Relaxed structures: P213 CoSi(100) on P-4m2 CdZnTe2(001) [zincblende (100)]

2 cells of CoSi(100) on 2 of CdZnTe2(001), with [01-1] along [110]; the film is strained by +1.2% and +1.2% in the plane and −0.7% along its normal. The learned potential PET-MAD placed the film on the substrate, for up to three pairs of terminations. DFT then relaxed up to 6 Å on each side of the interface, with the rest of the substrate held and the rest of the film rigid, and the same atoms of each slab alone.

The interface (8 Cd, 24 Co, 24 Si, 16 Te and 8 Zn atoms), relaxed in r2SCAN+rVV10:
80
Lattice="4.4305 4.4305 0 -4.4305 4.4305 0 0 0 50.4" pbc="T T F"
Zn 2.218 2.222 6.883
Te -2.206 4.206 6.884
Te 2.222 4.668 6.888
Cd -4.42 4.427 8.666
Cd 0.008 4.429 8.669
Te 0.008 2.212 10.41
Te -0.007 6.645 10.412
Zn -2.215 2.215 11.861
Zn 2.215 2.215 11.861
Te -2.215 4.431 13.323
Te 2.215 4.431 13.323
Cd 0 0 15.051
Cd 0 4.431 15.051
Te 0 2.215 16.778
Te 0 6.646 16.778
Zn -2.215 2.215 18.241
Zn 2.215 2.215 18.241
Te -2.215 4.431 19.704
Te 2.215 4.431 19.704
Cd 0 0 21.431
Cd 0 4.431 21.431
Te 0 2.215 23.159
Te 0 6.646 23.159
Zn -2.215 2.215 24.622
Zn 2.215 2.215 24.622
Te -2.137 4.425 26.061
Te 2.301 4.433 26.09
Cd 0.099 4.331 27.797
Cd 0.161 8.687 27.817
Te -0.603 6.561 29.441
Te -0.248 2.1 29.458
Zn 1.816 5.963 30.39
Co 0.106 6.99 31.919
Co 0.098 2.562 31.953
Si 2.286 3.395 31.993
Si -2.111 3.45 32.068
Si 0.028 0.347 32.63
Si 0.002 4.781 32.665
Co 2.278 5.613 32.81
Co -2.162 5.643 32.862
Si -0.826 2.527 34.115
Co -3.116 3.41 34.09
Co 1.316 3.424 34.082
Si -0.827 6.979 34.106
Si -3.071 5.574 34.933
Si 1.36 5.573 34.928
Co -0.898 4.686 34.978
Co 3.529 4.694 34.969
Co 0.028 2.483 36.244
Co 0.027 6.914 36.244
Si -2.236 3.363 36.293
Si 2.197 3.364 36.291
Si -0.022 0.322 37.1
Si -0.022 4.753 37.1
Co -2.188 5.638 37.146
Co 2.242 5.638 37.146
Co -3.126 3.416 38.408
Co 1.305 3.416 38.408
Si -0.852 2.529 38.456
Si -0.852 6.96 38.456
Co -0.906 4.684 39.304
Co 3.524 4.684 39.304
Si -3.071 5.567 39.264
Si 1.36 5.567 39.264
Co 0.026 2.463 40.547
Co 0.026 6.893 40.547
Si -2.231 3.354 40.626
Si 2.2 3.354 40.626
Si -0.026 0.313 41.428
Si -0.026 4.743 41.428
Co -2.202 5.637 41.419
Co 2.229 5.637 41.419
Co -3.12 3.374 42.694
Co 1.31 3.374 42.694
Si -0.865 2.519 42.923
Si -0.865 6.949 42.923
Co -0.917 4.736 43.482
Co 3.514 4.736 43.482
Si -3.15 5.539 43.544
Si 1.28 5.539 43.544

The strained slab of P213 CoSi(100) alone (24 Co and 24 Si atoms), relaxed in r2SCAN+rVV10:
48
Lattice="4.4305 4.4305 0 -4.4305 4.4305 0 0 0 25.6" pbc="T T F"
Si -2.119 3.342 7.036
Si 2.312 3.342 7.036
Co 0.079 2.537 7.082
Co 0.079 6.967 7.082
Si 0.013 0.329 7.65
Si 0.013 4.76 7.65
Co -2.163 5.602 7.849
Co 2.267 5.602 7.849
Si -0.83 2.545 9.148
Co -3.078 3.433 9.127
Co 1.353 3.433 9.127
Si -0.83 6.976 9.148
Si -3.06 5.588 9.943
Si 1.37 5.588 9.943
Co -0.888 4.702 9.996
Co 3.543 4.702 9.996
Co 0.042 2.494 11.27
Si -2.219 3.374 11.32
Si 2.212 3.374 11.32
Co 0.042 6.925 11.27
Si -0.006 0.333 12.124
Si -0.006 4.763 12.124
Co -2.171 5.649 12.171
Co 2.259 5.649 12.171
Co -3.109 3.426 13.432
Co 1.322 3.426 13.432
Si -0.835 2.54 13.481
Si -0.835 6.971 13.481
Co -0.89 4.694 14.328
Co 3.541 4.694 14.328
Si -3.054 5.578 14.288
Si 1.377 5.578 14.288
Co 0.043 2.474 15.572
Si -2.214 3.365 15.65
Si 2.217 3.365 15.65
Co 0.043 6.904 15.572
Co -2.185 5.648 16.443
Co 2.245 5.648 16.443
Si -0.009 0.324 16.452
Si -0.009 4.754 16.452
Co -3.103 3.385 17.718
Co 1.327 3.385 17.718
Si -0.848 2.53 17.947
Si -0.848 6.96 17.947
Co -0.9 4.747 18.506
Co 3.53 4.747 18.506
Si -3.134 5.55 18.569
Si 1.297 5.55 18.569
